Relaxed structures from a DFT study of these cases:
- Al (Fm-3m)
- pseudomorphic Al on Ag(100)

They can include metastable forms and reference structures, such as a clean host or a free molecule. Learned potentials proposed many of the starting structures, and made any amorphous part.

A clean slab (Ag9), relaxed in r2SCAN+rVV10 with the first 2 atoms held:
9
Lattice="2.8829 0 0 0 2.8829 0 0 0 38.3" pbc="T T F"
Ag 0 0 2
Ag 1.441 1.441 4.039
Ag 0 0 6.086
Ag 1.441 1.441 8.131
Ag 0 0 10.173
Ag 1.441 1.441 12.215
Ag 0 0 14.26
Ag 1.441 1.441 16.31
Ag 0 0 18.317

Whole layers (Ag9Al), relaxed in r2SCAN+rVV10 with the first 2 atoms held:
10
Lattice="2.8829 0 0 0 2.8829 0 0 0 38.3" pbc="T T F"
Ag 0 0 2
Ag 1.441 1.441 4.039
Ag 0 0 6.085
Ag 1.441 1.441 8.131
Ag 0 0 10.174
Ag 1.441 1.441 12.216
Ag 0 0 14.257
Ag 1.441 1.441 16.298
Ag 0 0 18.373
Al 1.441 1.441 20.339

A clean slab (Ag9), relaxed in PBEsol with the first 2 atoms held:
9
Lattice="2.8668 0 0 0 2.8668 0 0 0 38.0859" pbc="T T F"
Ag 0 0 1.989
Ag 1.433 1.433 4.016
Ag 0 0 6.048
Ag 1.433 1.433 8.08
Ag 0 0 10.109
Ag 1.433 1.433 12.139
Ag 0 0 14.171
Ag 1.433 1.433 16.205
Ag 0 0 18.192

Whole layers (Ag9Al), relaxed in PBEsol with the first 2 atoms held:
10
Lattice="2.8668 0 0 0 2.8668 0 0 0 38.0859" pbc="T T F"
Ag 0 0 1.989
Ag 1.433 1.433 4.016
Ag 0 0 6.05
Ag 1.433 1.433 8.085
Ag 0 0 10.117
Ag 1.433 1.433 12.148
Ag 0 0 14.177
Ag 1.433 1.433 16.206
Ag 0 0 18.268
Al 1.433 1.433 20.217

A clean slab (Ag9), relaxed in rev-vdW-DF2 with the first 2 atoms held:
9
Lattice="2.9051 0 0 0 2.9051 0 0 0 38.5961" pbc="T T F"
Ag 0 0 2.015
Ag 1.453 1.453 4.07
Ag 0 0 6.131
Ag 1.453 1.453 8.192
Ag 0 0 10.249
Ag 1.453 1.453 12.307
Ag 0 0 14.368
Ag 1.453 1.453 16.431
Ag 0 0 18.454

Whole layers (Ag9Al), relaxed in rev-vdW-DF2 with the first 2 atoms held:
10
Lattice="2.9051 0 0 0 2.9051 0 0 0 38.5961" pbc="T T F"
Ag 0 0 2.015
Ag 1.453 1.453 4.07
Ag 0 0 6.132
Ag 1.453 1.453 8.197
Ag 0 0 10.257
Ag 1.453 1.453 12.317
Ag 0 0 14.375
Ag 1.453 1.453 16.432
Ag 0 0 18.522
Al 1.453 1.453 20.515

A clean slab (Ag9), relaxed in RPBE with the first 2 atoms held:
9
Lattice="2.9775 0 0 0 2.9775 0 0 0 39.5578" pbc="T T F"
Ag 0 0 2.066
Ag 1.489 1.489 4.171
Ag 0 0 6.28
Ag 1.489 1.489 8.393
Ag 0 0 10.499
Ag 1.489 1.489 12.606
Ag 0 0 14.718
Ag 1.489 1.489 16.83
Ag 0 0 18.892

Whole layers (Ag9Al), relaxed in RPBE with the first 2 atoms held:
10
Lattice="2.9775 0 0 0 2.9775 0 0 0 39.5578" pbc="T T F"
Ag 0 0 2.066
Ag 1.489 1.489 4.171
Ag 0 0 6.281
Ag 1.489 1.489 8.395
Ag 0 0 10.504
Ag 1.489 1.489 12.613
Ag 0 0 14.722
Ag 1.489 1.489 16.829
Ag 0 0 18.973
Al 1.489 1.489 20.942

Whole layers (Ag9Al2), relaxed in r2SCAN+rVV10 with the first 2 atoms held:
11
Lattice="2.8829 0 0 0 2.8829 0 0 0 38.3" pbc="T T F"
Ag 0 0 2
Ag 1.441 1.441 4.039
Ag 0.003 0.003 6.084
Ag 1.448 1.448 8.131
Ag 0.009 0.009 10.172
Ag 1.453 1.453 12.212
Ag 0.013 0.013 14.251
Ag 1.456 1.456 16.287
Ag 0.015 0.015 18.374
Al 1.457 1.457 20.284
Al 0.015 0.015 22.288

Whole layers (Ag9Al2), relaxed in PBEsol with the first 2 atoms held:
11
Lattice="2.8668 0 0 0 2.8668 0 0 0 38.0859" pbc="T T F"
Ag 0 0 1.989
Ag 1.433 1.433 4.016
Ag 0.003 0.003 6.048
Ag 1.439 1.439 8.081
Ag 0.008 0.008 10.11
Ag 1.443 1.443 12.138
Ag 0.012 0.012 14.165
Ag 1.446 1.446 16.19
Ag 0.014 0.014 18.264
Al 1.447 1.447 20.159
Al 0.014 0.014 22.183

Whole layers (Ag9Al2), relaxed in rev-vdW-DF2 with the first 2 atoms held:
11
Lattice="2.9051 0 0 0 2.9051 0 0 0 38.5961" pbc="T T F"
Ag 0 0 2.015
Ag 1.453 1.453 4.07
Ag 2.904 2.904 6.13
Ag 1.45 1.45 8.192
Ag 2.901 2.901 10.249
Ag 1.447 1.447 12.305
Ag 2.898 2.898 14.361
Ag 1.445 1.445 16.413
Ag 2.896 2.896 18.514
Al 1.442 1.442 20.428
Al 2.894 2.894 22.469

Whole layers (Ag9Al2), relaxed in RPBE with the first 2 atoms held:
11
Lattice="2.9775 0 0 0 2.9775 0 0 0 39.5578" pbc="T T F"
Ag 0 0 2.066
Ag 1.489 1.489 4.171
Ag 2.976 2.976 6.284
Ag 1.486 1.486 8.402
Ag 2.974 2.974 10.514
Ag 1.485 1.485 12.624
Ag 2.973 2.973 14.735
Ag 1.483 1.483 16.838
Ag 2.971 2.971 18.993
Al 1.483 1.483 20.905
Al 2.971 2.971 22.933

Whole layers (Ag9Al3), relaxed in r2SCAN+rVV10 with the first 2 atoms held:
12
Lattice="2.8829 0 0 0 2.8829 0 0 0 38.3" pbc="T T F"
Ag 0 0 2
Ag 1.441 1.441 4.039
Ag 0.002 0.002 6.086
Ag 1.446 1.446 8.133
Ag 0.007 0.007 10.176
Ag 1.45 1.45 12.217
Ag 0.01 0.01 14.257
Ag 1.452 1.452 16.294
Ag 0.011 0.011 18.379
Al 1.453 1.453 20.299
Al 0.011 0.011 22.246
Al 1.453 1.453 24.214

Whole layers (Ag9Al3), relaxed in PBEsol with the first 2 atoms held:
12
Lattice="2.8668 0 0 0 2.8668 0 0 0 38.0859" pbc="T T F"
Ag 0 0 1.989
Ag 1.433 1.433 4.016
Ag 2.865 2.865 6.048
Ag 1.43 1.43 8.082
Ag 2.862 2.862 10.11
Ag 1.427 1.427 12.138
Ag 2.86 2.86 14.164
Ag 1.426 1.426 16.189
Ag 2.859 2.859 18.262
Al 1.425 1.425 20.159
Al 2.858 2.858 22.166
Al 1.424 1.424 24.2

Whole layers (Ag9Al3), relaxed in rev-vdW-DF2 with the first 2 atoms held:
12
Lattice="2.9051 0 0 0 2.9051 0 0 0 38.5961" pbc="T T F"
Ag 0 0 2.015
Ag 1.453 1.453 4.07
Ag 0.001 0.001 6.13
Ag 1.454 1.454 8.191
Ag 0.002 0.002 10.248
Ag 1.455 1.455 12.304
Ag 0.003 0.003 14.359
Ag 1.455 1.455 16.412
Ag 0.003 0.003 18.512
Al 1.454 1.454 20.433
Al 0 0 22.43
Al 1.452 1.452 24.473

Whole layers (Ag9Al3), relaxed in RPBE with the first 2 atoms held:
12
Lattice="2.9775 0 0 0 2.9775 0 0 0 39.5578" pbc="T T F"
Ag 0 0 2.066
Ag 1.489 1.489 4.171
Ag 0 0 6.282
Ag 1.489 1.489 8.395
Ag 0 0 10.504
Ag 1.489 1.489 12.612
Ag 0 0 14.72
Ag 1.489 1.489 16.825
Ag 0 0 18.98
Al 1.489 1.489 20.913
Al 0 0 22.863
Al 1.489 1.489 24.844

Whole layers (Ag9Al), relaxed in r2SCAN+rVV10 with the first 2 atoms held:
10
Lattice="2.8829 0 0 0 2.8829 0 0 0 38.3" pbc="T T F"
Ag 0 0 2
Ag 1.441 1.441 4.039
Ag 0 0 6.082
Ag 1.441 1.441 8.126
Ag 0 0 10.164
Ag 1.441 1.441 12.203
Ag 0 0 14.238
Ag 1.441 1.441 16.32
Al 0 0 18.153
Ag 1.441 1.441 19.943

Whole layers (Ag9Al), relaxed in PBEsol with the first 2 atoms held:
10
Lattice="2.8668 0 0 0 2.8668 0 0 0 38.0859" pbc="T T F"
Ag 0 0 1.989
Ag 1.433 1.433 4.016
Ag 0 0 6.046
Ag 1.433 1.433 8.079
Ag 0 0 10.106
Ag 1.433 1.433 12.136
Ag 0 0 14.161
Ag 1.433 1.433 16.234
Al 0 0 18.058
Ag 1.433 1.433 19.843

Whole layers (Ag9Al), relaxed in rev-vdW-DF2 with the first 2 atoms held:
10
Lattice="2.9051 0 0 0 2.9051 0 0 0 38.5961" pbc="T T F"
Ag 0 0 2.015
Ag 1.453 1.453 4.07
Ag 0 0 6.127
Ag 1.453 1.453 8.186
Ag 0 0 10.24
Ag 1.453 1.453 12.296
Ag 0 0 14.346
Ag 1.453 1.453 16.444
Al 0 0 18.28
Ag 1.453 1.453 20.083

Whole layers (Ag9Al), relaxed in RPBE with the first 2 atoms held:
10
Lattice="2.9775 0 0 0 2.9775 0 0 0 39.5578" pbc="T T F"
Ag 0 0 2.066
Ag 1.489 1.489 4.171
Ag 0 0 6.28
Ag 1.489 1.489 8.392
Ag 0 0 10.496
Ag 1.489 1.489 12.604
Ag 0 0 14.703
Ag 1.489 1.489 16.855
Al 0 0 18.691
Ag 1.489 1.489 20.486
